Relaxed structures: Ia-3d Y3Al5O12(110) on I-42d CuInS2(101)

1 cell of Y3Al5O12(110) on 3 of CuInS2(101), with [1-1-1] along [1-3-1]; the film is strained by +3.4% and −2.7% in the plane and −0.1% along its normal. The learned potential PET-MAD placed the film on the substrate, for up to three pairs of terminations. DFT then relaxed up to 6 Å on each side of the interface, with the rest of the substrate held and the rest of the film rigid, and the same atoms of each slab alone.

The interface (50 Al, 30 Cu, 30 In, 120 O, 60 S and 30 Y atoms), relaxed in r2SCAN+rVV10:
320
Lattice="8.2456 6.1944 0 -8.2456 6.1944 0 0 0 60.48" pbc="T T F"
S 1.465 2.058 7.227
S -1.284 8.253 7.227
S 4.213 8.253 7.227
Cu -0.006 0.662 7.864
Cu -2.754 6.857 7.864
Cu 2.743 6.857 7.864
Cu 0.31 3.42 8.515
Cu -2.439 9.614 8.515
Cu 3.059 9.614 8.515
S -4.255 5.568 8.694
S 1.242 5.568 8.694
S 6.739 5.568 8.694
In -5.601 7.635 9.275
In -0.104 7.635 9.275
In 5.393 7.635 9.275
S -1.273 3.237 10.058
S 4.224 3.237 10.058
S 1.476 9.432 10.058
In -2.747 5.154 10.643
In 2.75 5.154 10.643
In 0.001 11.348 10.643
S -6.851 7.053 11.382
S -1.354 7.053 11.382
S 4.143 7.053 11.382
Cu 0.013 2.629 11.865
Cu -2.736 8.823 11.865
Cu 2.762 8.823 11.865
S -4.282 4.486 12.477
S 1.215 4.486 12.477
S -1.534 10.68 12.477
Cu -5.497 6.339 13.092
Cu 0 6.339 13.092
Cu 5.497 6.339 13.092
S -1.374 1.927 13.565
S -4.123 8.122 13.565
S 1.374 8.122 13.565
In -2.748 3.852 14.324
In 2.748 3.852 14.324
In 0 10.046 14.324
S -6.712 5.705 14.94
S -1.215 5.705 14.94
S 4.282 5.705 14.94
In 0 1.364 15.555
In -2.748 7.559 15.555
In 2.748 7.559 15.555
S -4.123 3.289 16.314
S 1.374 3.289 16.314
S -1.374 9.483 16.314
Cu -5.497 5.071 16.787
Cu 0 5.071 16.787
Cu 5.497 5.071 16.787
S -4.282 6.925 17.403
S 1.215 6.925 17.403
S 6.712 6.925 17.403
Cu -2.748 2.584 18.019
Cu 2.748 2.584 18.019
Cu 0 8.778 18.019
S -1.374 4.367 18.491
S 4.123 4.367 18.491
S 1.374 10.561 18.491
In 0 0.097 19.25
In -2.748 6.291 19.25
In 2.749 6.291 19.25
S 1.534 1.95 19.866
S -1.215 8.144 19.866
S 4.282 8.144 19.866
In 0 3.803 20.482
In -2.748 9.998 20.482
In 2.748 9.998 20.482
S -4.123 5.728 21.241
S 1.374 5.728 21.241
S 6.871 5.728 21.241
Cu -5.497 7.51 21.713
Cu 0 7.51 21.713
Cu 5.497 7.51 21.713
S -1.534 3.17 22.329
S 3.963 3.17 22.329
S 1.215 9.364 22.329
Cu -2.748 5.023 22.945
Cu 2.748 5.023 22.945
Cu 0 11.217 22.945
S -6.871 6.806 23.418
S -1.374 6.806 23.418
S 4.123 6.806 23.418
In 0 2.536 24.177
In -2.748 8.73 24.177
In 2.748 8.73 24.177
S -3.963 4.389 24.792
S 1.534 4.389 24.792
S -1.215 10.584 24.792
In -5.497 6.243 25.408
In 0 6.243 25.408
In 5.497 6.243 25.408
S 1.333 8.21 26.15
S -1.342 1.937 26.193
S -4.141 8.173 26.178
Cu -2.757 3.687 26.644
Cu -0.021 10.009 26.689
Cu 2.564 3.648 26.775
S 3.849 5.596 27.126
S -7.02 5.677 27.207
S -1.522 5.538 27.278
Cu 2.78 7.525 27.804
Cu -2.822 7.364 27.856
Cu -0.021 1.325 28.016
S -1.54 9.292 28.293
S 4.161 9.225 28.45
S 1.535 2.865 28.646
In -5.097 5.284 28.794
In 0.038 4.7 29.042
In 5.367 5.091 28.978
S 1.405 6.762 29.513
In 0.435 9.023 29.7
S 6.849 6.829 29.783
S -3.526 6.789 29.954
S 1.359 11.196 30.415
In -3.011 2.312 30.677
S 3.803 4.831 30.906
S -1.288 3.977 31.226
In -4.48 8.519 31.412
O 1.026 8.589 31.793
O 3.584 8.812 32.099
Al 2.151 9.961 32.107
Y 2.405 6.895 32.203
O -2.72 8.98 32.558
O -0.514 10.699 32.728
O 5.931 7.79 32.838
Al -0.718 2.304 33.021
Y 5.798 5.21 32.965
Al -2.328 5.285 33.035
O -0.758 6.023 33.126
Y -0.71 8.43 33.173
O 2.968 2.395 33.274
O 0.366 1.02 33.422
O -6.127 4.863 33.405
O -3.513 6.488 33.429
O 3.95 6.541 33.836
O 1.228 7.069 34.045
Al 0.45 11.596 34.026
O -2.928 3.977 34.096
Al -3.633 8.313 34.116
Al 4.64 8.373 34.066
O -0.202 3.551 34.198
Al 0.4 5.372 34.335
O 4.81 4.047 34.727
O 7.03 5.682 34.94
O 0.272 9.551 34.886
Y 1.54 2.147 34.979
O 1.971 4.692 34.982
Y -4.661 5.335 35.009
O -2.001 8.016 35.024
O 3.155 8.959 35.012
Al 3.629 5.296 35.08
Al 1.508 8.382 35.194
O -6.829 5.978 35.591
O -4.583 7.717 35.62
O 5.457 8.022 35.715
O -0.334 5.686 35.922
Al 6.691 6.841 36.212
Y -1.568 9.962 36.221
Y -1.571 3.728 36.261
Al -1.615 6.86 36.292
O -0.339 1.848 36.64
O -2.819 5.629 36.633
O 3.68 5.9 36.746
O 1.484 7.755 36.827
Al -6.729 5.314 37.225
Al -4.663 8.377 37.249
Y 3.589 8.412 37.242
O 1.964 2.848 37.268
O -5.104 4.646 37.26
Y 1.577 5.253 37.276
O 6.285 5.69 37.5
O -1.172 8.025 37.527
O -3.476 9.644 37.643
O 0.34 10.242 37.651
O -2.957 3.445 38.156
O -0.165 4.039 38.157
Al 0.501 2.194 38.312
Al -3.621 5.291 38.312
Al 4.624 5.292 38.312
Al 0.501 8.389 38.311
O -7.079 6.543 38.468
O -4.287 7.137 38.467
O 0.673 6.552 38.983
O 4.451 7.128 38.984
O 2.954 4.909 39.147
O 2.171 8.771 39.146
O -0.983 1.56 39.308
O -2.138 5.923 39.308
Al -2.613 2.197 39.364
Al -0.507 5.287 39.365
Y -2.587 8.384 39.379
Y -0.532 11.488 39.379
O 5.581 4.675 39.839
O -0.457 9.004 39.839
O 1.313 2.562 39.999
O -4.433 4.923 39.997
Al 2.562 3.746 40.428
Y -5.685 6.84 40.428
Y 2.562 6.839 40.428
Al 2.566 9.932 40.428
O -4.437 8.757 40.858
O 1.318 11.115 40.858
O -2.662 2.814 41.016
O -0.458 4.67 41.017
Y -0.532 2.19 41.476
Y -2.59 5.294 41.476
Al 5.634 5.287 41.492
O 7.267 5.92 41.548
O -2.141 7.756 41.548
Al -0.51 8.392 41.492
O 2.17 4.911 41.709
O 2.955 8.766 41.709
O 4.45 6.548 41.872
O 0.675 7.131 41.872
O 1.171 0.943 42.387
O -4.29 6.54 42.388
Al 0.501 5.29 42.544
Al -3.621 8.387 42.544
Al 4.624 8.387 42.544
Al 0.501 11.484 42.544
O 5.295 4.04 42.701
O -0.168 9.638 42.701
O 0.327 3.45 43.217
O -3.447 4.033 43.217
O -1.952 1.815 43.379
O -1.168 5.669 43.38
O 3.144 2.824 43.54
O 1.982 10.852 43.54
Al 1.511 2.189 43.596
Al -4.632 5.294 43.597
Y 3.591 5.286 43.612
Y 1.534 8.39 43.613
O 1.46 5.911 44.071
O 3.664 7.768 44.071
O -2.807 8.019 44.23
O -0.314 11.854 44.23
Y -1.56 3.743 44.661
Al -1.56 6.835 44.66
Al 6.684 6.844 44.66
Y -1.559 9.937 44.66
O 5.437 5.659 45.09
O -0.312 8.018 45.092
O 1.458 1.578 45.25
O -4.58 5.905 45.25
Y -6.711 5.286 45.709
Al 1.51 5.295 45.724
Y -4.654 8.392 45.709
Al 3.616 8.384 45.724
O 3.14 4.658 45.78
O 1.985 9.021 45.781
O -1.169 1.811 45.942
O -1.953 5.673 45.942
O -3.45 3.454 46.105
O 0.33 4.031 46.104
O -2.957 9.64 46.621
O -0.165 10.233 46.622
Al 0.501 2.194 46.776
Al -3.621 5.292 46.777
Al 4.624 5.291 46.776
Al 0.501 8.388 46.777
O 1.167 6.543 46.933
O 3.959 7.137 46.932
O -7.573 6.552 47.448
O -3.795 7.128 47.449
O 2.171 2.576 47.611
O -5.291 4.909 47.612
Y -0.548 5.246 47.803
O 6.104 5.958 47.811
O -0.995 7.7 47.831
Al -0.509 11.495 47.828
Y -2.6 2.159 47.885
Al -2.628 8.397 47.858
O -0.488 2.796 48.315
O -2.6 4.748 48.411
O 3.775 4.953 48.44
O 1.309 8.784 48.411
Al 2.563 3.749 48.845
Y 2.523 6.841 48.844
Y -5.667 6.822 48.933
Al 2.538 9.968 48.894
O 1.248 4.899 49.247
O 3.74 8.718 49.253
O -0.405 10.839 49.444
O -2.688 9.117 49.461
Y -0.458 8.594 49.869
Al -0.528 2.196 50.014
Y 5.755 5.367 50.046
Al -2.684 5.219 50.135
O 6.041 7.819 50.13
O 2.944 2.678 50.185
O -6.055 4.933 50.155
O 0.672 0.932 50.301
O -3.767 6.603 50.349
O 1.139 7.079 50.699
O -1.086 5.837 50.762
O 3.929 6.505 50.809
Al 0.591 5.108 50.935
Al -3.655 8.427 51.019
Al 4.376 8.474 50.963
O -0.002 3.399 51.14
O -3.337 3.986 51.147
Al 0.642 11.536 51.112
O -1.929 8.241 51.685
O 0.528 9.649 51.683
O 7.15 5.436 51.804
O 4.782 4.133 51.876
Al 3.444 5.221 51.855
Y 1.637 2.072 52.074
Al 1.421 8.137 52.147
O 1.856 4.772 52.185
O 3.11 8.53 52.258
Y -4.514 5.571 52.373
O -6.701 6.088 52.54
Al -1.359 6.73 52.477
O -4.588 7.859 52.466
Y -1.303 9.876 52.877
O 0.081 7.527 53.184
O -2.593 5.887 53.266

The strained slab of Ia-3d Y3Al5O12(110) alone (50 Al, 120 O and 30 Y atoms), relaxed in r2SCAN+rVV10:
200
Lattice="8.2456 6.1944 0 -8.2456 6.1944 0 0 0 35.84" pbc="T T F"
O 1.154 8.602 7.096
Y 2.401 6.946 7.766
Al 2.166 9.823 7.816
O 3.548 8.749 7.924
O -2.612 9.289 8.07
O -0.346 10.812 8.118
O -0.688 5.768 8.324
O 5.979 7.752 8.389
Y -0.68 8.581 8.454
Y 5.91 5.234 8.579
Al -2.318 5.418 8.714
Al -0.736 2.101 8.826
O -6.01 5.008 8.764
O 2.994 2.771 8.892
O -3.48 6.625 8.881
O 0.51 0.988 8.959
O 3.918 6.42 9.229
Al -3.635 8.48 9.392
O 1.126 7.086 9.466
Al 4.609 8.434 9.461
Al 0.562 11.601 9.517
O -2.928 4.047 9.592
O -0.223 3.52 9.685
Al 0.381 5.327 9.758
O 0.36 9.631 10.246
O 4.91 4.121 10.329
Y 1.705 2.256 10.405
O 7.118 5.696 10.433
O -1.877 8.031 10.388
O 1.927 4.763 10.509
Y -4.632 5.459 10.538
O 3.135 8.919 10.522
Al 3.62 5.262 10.563
Al 1.473 8.373 10.665
O -6.756 5.949 11.076
O -4.48 7.724 11.105
O 5.466 8.021 11.137
O -0.398 5.678 11.306
Al 6.689 6.843 11.706
Al -1.632 6.894 11.711
Y -1.542 9.944 11.689
Y -1.575 3.723 11.775
O -0.363 1.852 12.148
O -2.817 5.649 12.108
O 3.666 5.917 12.222
O 1.447 7.745 12.29
O 1.985 2.861 12.747
O -5.086 4.644 12.749
Al -6.71 5.309 12.714
Al -4.64 8.383 12.725
Y 3.581 8.405 12.705
Y 1.567 5.261 12.753
O 6.283 5.681 12.972
O -1.179 8.021 12.984
O -3.461 9.649 13.137
O 0.353 10.234 13.117
O -2.957 3.445 13.632
O -0.165 4.039 13.633
Al 0.5 2.193 13.788
Al -3.622 5.291 13.787
Al 4.624 5.292 13.788
Al 0.5 8.388 13.787
O -7.079 6.543 13.944
O -4.287 7.136 13.943
O 0.673 6.552 14.459
O 4.45 7.128 14.46
O 2.954 4.908 14.623
O 2.171 8.771 14.622
O -0.984 1.56 14.784
Al -2.613 2.197 14.84
Al -0.507 5.287 14.841
O -2.138 5.923 14.784
Y -2.588 8.384 14.855
Y -0.532 11.488 14.855
O 5.58 4.675 15.315
O -0.457 9.003 15.315
O 1.313 2.562 15.475
O -4.434 4.922 15.473
Al 2.561 3.746 15.904
Y -5.685 6.84 15.903
Y 2.561 6.839 15.903
Al 2.565 9.932 15.904
O -4.438 8.756 16.334
O 1.317 11.115 16.334
O -2.662 2.814 16.492
O -0.458 4.67 16.493
Y -0.532 2.189 16.952
Y -2.59 5.294 16.952
Al 5.633 5.287 16.968
O 7.266 5.92 17.024
O -2.142 7.756 17.024
Al -0.51 8.391 16.968
O 2.17 4.911 17.185
O 2.955 8.766 17.184
O 4.45 6.547 17.348
O 0.674 7.13 17.348
O 1.171 0.942 17.863
O -4.291 6.54 17.864
Al 0.5 5.29 18.02
Al -3.622 8.387 18.02
Al 4.623 8.387 18.02
Al 0.501 11.483 18.02
O 5.295 4.04 18.177
O -0.169 9.637 18.177
O 0.327 3.45 18.693
O -3.448 4.033 18.693
O -1.952 1.814 18.855
O -1.168 5.669 18.856
O 3.143 2.824 19.016
O 1.982 10.852 19.016
Al 1.511 2.189 19.072
Al -4.632 5.294 19.073
Y 3.591 5.285 19.088
Y 1.533 8.39 19.088
O 1.46 5.911 19.547
O 3.664 7.767 19.547
O -2.807 8.019 19.706
O -0.314 11.854 19.705
Y -1.561 3.743 20.137
Al -1.56 6.835 20.136
Al 6.684 6.844 20.136
Y -1.56 9.937 20.136
O 5.437 5.659 20.566
O -0.312 8.018 20.568
O 1.458 1.578 20.726
O -4.581 5.905 20.726
Y -6.712 5.285 21.185
Al 1.51 5.295 21.2
Y -4.655 8.392 21.185
Al 3.615 8.384 21.199
O 3.139 4.658 21.256
O 1.985 9.02 21.257
O -1.169 1.811 21.418
O -1.953 5.673 21.418
O -3.451 3.454 21.581
O 0.329 4.031 21.58
O -2.957 9.639 22.097
O -0.165 10.233 22.098
Al 0.501 2.194 22.252
Al -3.622 5.292 22.253
Al 4.624 5.291 22.252
Al 0.5 8.388 22.253
O 1.166 6.543 22.409
O 3.958 7.136 22.407
O -7.573 6.552 22.924
O -3.795 7.128 22.925
O 2.171 2.576 23.087
O -5.292 4.908 23.088
Y -0.548 5.246 23.279
O 6.104 5.957 23.287
O -0.996 7.699 23.307
Al -2.629 8.397 23.334
Al -0.509 11.494 23.304
Y -2.601 2.159 23.361
O -0.488 2.795 23.791
O -2.6 4.748 23.887
O 3.775 4.953 23.915
O 1.309 8.783 23.886
Al 2.562 3.748 24.32
Y 2.523 6.841 24.32
Y -5.668 6.822 24.409
Al 2.537 9.968 24.37
O 1.247 4.898 24.723
O 3.74 8.717 24.729
O -2.689 9.117 24.937
O -0.405 10.838 24.92
Y -0.458 8.594 25.345
Al -0.528 2.196 25.49
Y 5.754 5.367 25.522
O -6.056 4.933 25.631
Al -2.685 5.219 25.61
O 6.04 7.819 25.606
O 2.943 2.678 25.661
O 0.671 0.931 25.777
O -3.768 6.603 25.825
O -1.087 5.837 26.238
O 1.138 7.078 26.175
O 3.929 6.505 26.285
Al 0.59 5.107 26.411
Al 4.376 8.473 26.439
Al -3.655 8.427 26.495
O -0.002 3.399 26.616
O -3.337 3.986 26.623
Al 0.641 11.536 26.587
O -1.929 8.24 27.16
O 0.527 9.649 27.159
Al 3.444 5.22 27.331
O 7.15 5.436 27.28
O 4.782 4.133 27.352
Y 1.636 2.072 27.55
Al 1.42 8.137 27.622
O 1.856 4.772 27.661
O 3.11 8.529 27.734
Y -4.514 5.571 27.849
O -4.588 7.859 27.942
O -6.702 6.087 28.016
Al -1.36 6.73 27.953
Y -1.303 9.876 28.352
O -2.593 5.887 28.742
O 0.08 7.527 28.66

The interface (50 Al, 30 Cu, 30 In, 120 O, 60 S and 30 Y atoms), relaxed in r2SCAN+rVV10:
320
Lattice="8.2456 6.1944 0 -8.2456 6.1944 0 0 0 60.48" pbc="T T F"
S -4.144 5.666 7.169
S 1.353 5.666 7.169
S 6.85 5.666 7.169
S -1.138 3.288 8.37
S 4.359 3.288 8.37
S 1.611 9.483 8.37
In -5.107 7.411 8.454
In 0.39 7.411 8.454
In 5.887 7.411 8.454
In -2.731 5.019 9.035
In 2.766 5.019 9.035
In 0.017 11.214 9.035
S -6.98 7.021 9.952
S -1.483 7.021 9.952
S 4.014 7.021 9.952
Cu -0.102 2.672 10.31
Cu -2.851 8.867 10.31
Cu 2.646 8.867 10.31
S -4.26 4.461 10.954
S 1.237 4.461 10.954
S -1.512 10.655 10.954
Cu -5.479 6.309 11.556
Cu 0.018 6.309 11.556
Cu 5.515 6.309 11.556
S -1.388 1.922 12.066
S -4.137 8.117 12.066
S 1.36 8.117 12.066
In -2.748 3.852 12.813
In 2.748 3.852 12.813
In 0 10.046 12.813
S -6.712 5.705 13.429
S -1.215 5.705 13.429
S 4.282 5.705 13.429
In 0 1.364 14.045
In -2.748 7.559 14.045
In 2.748 7.559 14.045
S -4.123 3.289 14.804
S 1.374 3.289 14.804
S -1.374 9.483 14.804
Cu -5.497 5.071 15.277
Cu 0 5.071 15.277
Cu 5.497 5.071 15.277
S -4.282 6.925 15.892
S 1.215 6.925 15.892
S 6.712 6.925 15.892
Cu -2.748 2.584 16.508
Cu 2.748 2.584 16.508
Cu 0 8.778 16.508
S -1.374 4.367 16.981
S 4.123 4.367 16.981
S 1.374 10.561 16.981
In 0 0.097 17.74
In -2.748 6.291 17.74
In 2.749 6.291 17.74
S 1.534 1.95 18.356
S -1.215 8.144 18.356
S 4.282 8.144 18.356
In 0 3.803 18.971
In -2.748 9.998 18.971
In 2.748 9.998 18.971
S -4.123 5.728 19.73
S 1.374 5.728 19.73
S 6.871 5.728 19.73
Cu -5.497 7.51 20.203
Cu 0 7.51 20.203
Cu 5.497 7.51 20.203
S -1.534 3.17 20.819
S 3.963 3.17 20.819
S 1.215 9.364 20.819
Cu -2.748 5.023 21.434
Cu 2.748 5.023 21.434
Cu 0 11.217 21.434
S -6.871 6.806 21.907
S -1.374 6.806 21.907
S 4.123 6.806 21.907
In 0 2.536 22.666
In -2.748 8.73 22.666
In 2.748 8.73 22.666
S -3.963 4.389 23.282
S 1.534 4.389 23.282
S -1.215 10.584 23.282
In -5.497 6.243 23.898
In 0 6.243 23.898
In 5.497 6.243 23.898
S -1.374 1.972 24.656
S -4.123 8.167 24.656
S 1.374 8.167 24.656
Cu -2.748 3.755 25.129
Cu 2.748 3.755 25.129
Cu 0 9.95 25.129
S -7.031 5.609 25.745
S -1.534 5.609 25.745
S 3.963 5.609 25.745
Cu 0.051 1.307 26.303
Cu 2.794 7.487 26.335
Cu -2.776 7.453 26.426
S -4.096 3.078 26.808
S -1.416 9.262 26.847
S 1.414 3.045 26.892
In 0.161 5.071 27.457
In -5.537 4.923 27.618
In 5.36 4.917 27.706
S 7.097 6.672 28.07
S 1.573 6.949 28.212
S -4.269 6.984 28.153
In -2.464 2.538 28.606
In -0.065 8.727 28.853
In 2.475 2.579 29.151
Cu -2.477 6.533 29.258
S -1.337 4.64 29.369
Cu 3.116 6.427 29.703
S 1.472 10.483 29.695
S 4.067 4.375 29.789
Cu -7.961 6.215 29.781
S 4.741 7.753 30.536
S 0.613 2.053 30.736
S -1.458 7.906 30.741
Cu 2.738 8.909 30.761
Cu -0.134 4.182 31.196
O -4.208 4.432 31.795
Cu -2.139 9.484 31.979
Al -3.142 3.077 32.237
Y -2.86 6.04 32.347
O -1.76 4.166 32.543
O 2.434 8.432 32.659
O 0.233 10.088 32.707
O 0.632 5.144 32.816
Al 0.565 1.501 33.082
Y -6.041 4.643 33.132
O -6.046 7.088 33.102
Y 0.411 7.898 33.092
Al 2.19 4.682 33.323
O -2.393 10.516 33.428
O 7.654 6.496 33.507
O 5.03 8.146 33.505
O 3.341 5.881 33.559
O -1.346 6.484 33.925
Al -0.738 4.561 34.112
O -4.126 5.931 34.128
Al 3.386 7.674 34.139
Al -0.727 10.901 34.087
O 0.025 2.801 34.187
O 2.734 3.3 34.225
Al -4.924 7.655 34.386
O -0.529 8.943 34.892
O 3.169 9.612 34.855
O 1.696 7.358 34.981
O 0.955 11.211 35.05
Y -1.737 1.46 35.104
Y 4.508 4.673 35.096
O -3.374 8.298 35.096
O -2.187 4.03 35.176
Al -1.715 7.7 35.192
Al -3.852 4.593 35.264
O 0.157 4.992 35.718
O 6.61 5.312 35.697
O 4.336 7.057 35.698
O -5.691 7.355 35.962
Y 1.323 3.094 36.349
Al -6.956 6.161 36.341
Al 1.356 6.191 36.271
Y 1.324 9.278 36.284
O 0.09 1.194 36.719
O 2.564 4.98 36.715
O -1.675 7.082 36.849
O -3.893 5.245 36.892
Y -1.77 4.604 37.334
Al 4.431 7.713 37.323
Al -1.739 10.84 37.325
O -2.191 2.175 37.365
O 4.881 3.983 37.351
Y -3.776 7.76 37.356
O -6.523 5.003 37.595
O 0.94 7.333 37.558
O 3.243 8.979 37.72
O -0.568 9.566 37.732
O 2.739 2.787 38.239
O -0.053 3.38 38.237
Al -0.718 1.535 38.393
Al -4.841 4.631 38.393
Al 3.405 4.632 38.393
Al -0.718 7.728 38.393
O 6.862 5.883 38.548
O 4.07 6.477 38.55
O -0.891 5.891 39.065
O -4.669 6.468 39.064
O -3.171 4.249 39.227
O -2.388 8.111 39.228
O 0.766 0.902 39.389
Al 0.291 4.628 39.445
O 1.921 5.265 39.389
Al -5.849 7.733 39.446
Y 2.372 7.726 39.46
Y 0.316 10.83 39.46
O 0.239 8.345 39.921
O 2.447 10.211 39.921
O -1.529 1.903 40.078
O 4.217 4.263 40.08
Al -2.776 3.088 40.509
Y -2.78 6.181 40.509
Y 5.464 6.18 40.509
Al -2.78 9.274 40.509
O 4.221 8.099 40.94
O -1.533 10.458 40.94
O 2.446 2.155 41.098
O 0.242 4.011 41.097
Y 0.314 1.532 41.557
Al -5.851 4.628 41.574
Y 2.372 4.636 41.558
O 1.925 7.099 41.629
Al 0.292 7.733 41.573
O 0.763 11.458 41.629
O -2.387 4.254 41.79
O -3.172 8.108 41.791
O -4.667 5.889 41.953
O -0.892 6.472 41.953
O 4.075 5.883 42.468
O 6.859 6.479 42.469
Al -0.718 4.633 42.625
Al -4.841 7.73 42.625
Al 3.405 7.731 42.625
Al -0.718 10.827 42.625
O -0.047 8.98 42.782
O 2.735 9.576 42.782
O -0.544 2.792 43.298
O 3.231 3.375 43.298
O 0.952 5.011 43.46
O -6.51 7.351 43.461
O 4.886 8.362 43.621
O -2.198 10.196 43.621
Al -1.728 1.531 43.678
Y -3.808 4.63 43.694
Al 4.415 4.636 43.677
Y -1.751 7.734 43.693
O -1.678 5.252 44.152
O -3.882 7.109 44.152
O 2.59 7.36 44.311
O 0.097 11.195 44.311
Y 1.343 3.083 44.742
Al -6.902 6.185 44.741
Al 1.342 6.176 44.741
Y 1.344 9.277 44.741
O -5.654 5.001 45.173
O 0.095 7.361 45.171
O 4.362 5.247 45.331
O 6.569 7.114 45.331
Al -1.726 4.636 45.805
Al -3.832 7.724 45.806
Y 4.438 7.734 45.79
Y -1.751 10.822 45.79
O -3.357 3.999 45.862
O -2.202 8.362 45.861
O 0.951 1.152 46.023
O 1.735 5.014 46.023
O 3.233 2.794 46.185
O -0.546 3.371 46.186
O 2.739 8.981 46.703
O -0.053 9.575 46.702
Al -0.718 1.534 46.858
Al -4.841 4.632 46.858
Al 3.405 4.631 46.858
Al -0.718 7.729 46.858
O -1.383 5.883 47.013
O -4.175 6.477 47.014
O 7.355 5.891 47.53
O 3.577 6.468 47.529
O -2.388 1.917 47.693
O 5.075 4.249 47.692
O -6.337 5.32 47.912
O 0.763 7.062 47.892
Al 2.395 7.72 47.909
Y -5.89 7.774 47.885
Al 0.275 10.817 47.94
Y 0.303 4.667 47.967
O 2.416 4.03 48.396
O 0.304 2.078 48.492
O -4.033 4.236 48.492
O -1.567 8.067 48.521
Y -2.819 6.179 48.926
Al -2.779 9.271 48.926
Al -2.804 3.052 48.975
Y 5.482 6.197 49.014
O -1.602 4.302 49.335
O -4.094 8.121 49.328
O 2.499 8.375 49.525
O 0.215 10.097 49.542
Y -5.8 4.426 49.95
Al 2.376 4.629 50.095
Y 0.413 7.653 50.127
Al 0.22 1.607 50.216
O 0.699 5.201 50.211
O 5.094 8.087 50.236
O -2.398 10.342 50.267
O 3.575 5.894 50.382
O 7.382 6.417 50.43
O -4.203 5.941 50.78
O -6.428 7.183 50.843
O -1.413 6.514 50.89
Al -0.966 4.546 51.044
Al -4.751 7.912 51.016
Al -0.751 10.787 51.1
O -0.433 2.84 51.228
O 2.902 3.426 51.221
Al 3.545 7.678 51.193
O 3.431 9.565 51.764
O 0.975 10.974 51.766
O 1.808 7.584 51.885
Al -1.898 7.799 51.937
O -0.56 8.886 51.957
Y 4.54 4.753 52.155
Al -3.921 4.883 52.228
O -2.232 4.49 52.34
O -3.486 8.248 52.266
Y -1.61 1.254 52.455
O 6.561 5.161 52.547
Al -6.702 6.29 52.558
O 4.448 6.932 52.621
Y 1.601 9.338 52.958
O 0.311 0.938 53.348
O -5.261 5.492 53.265
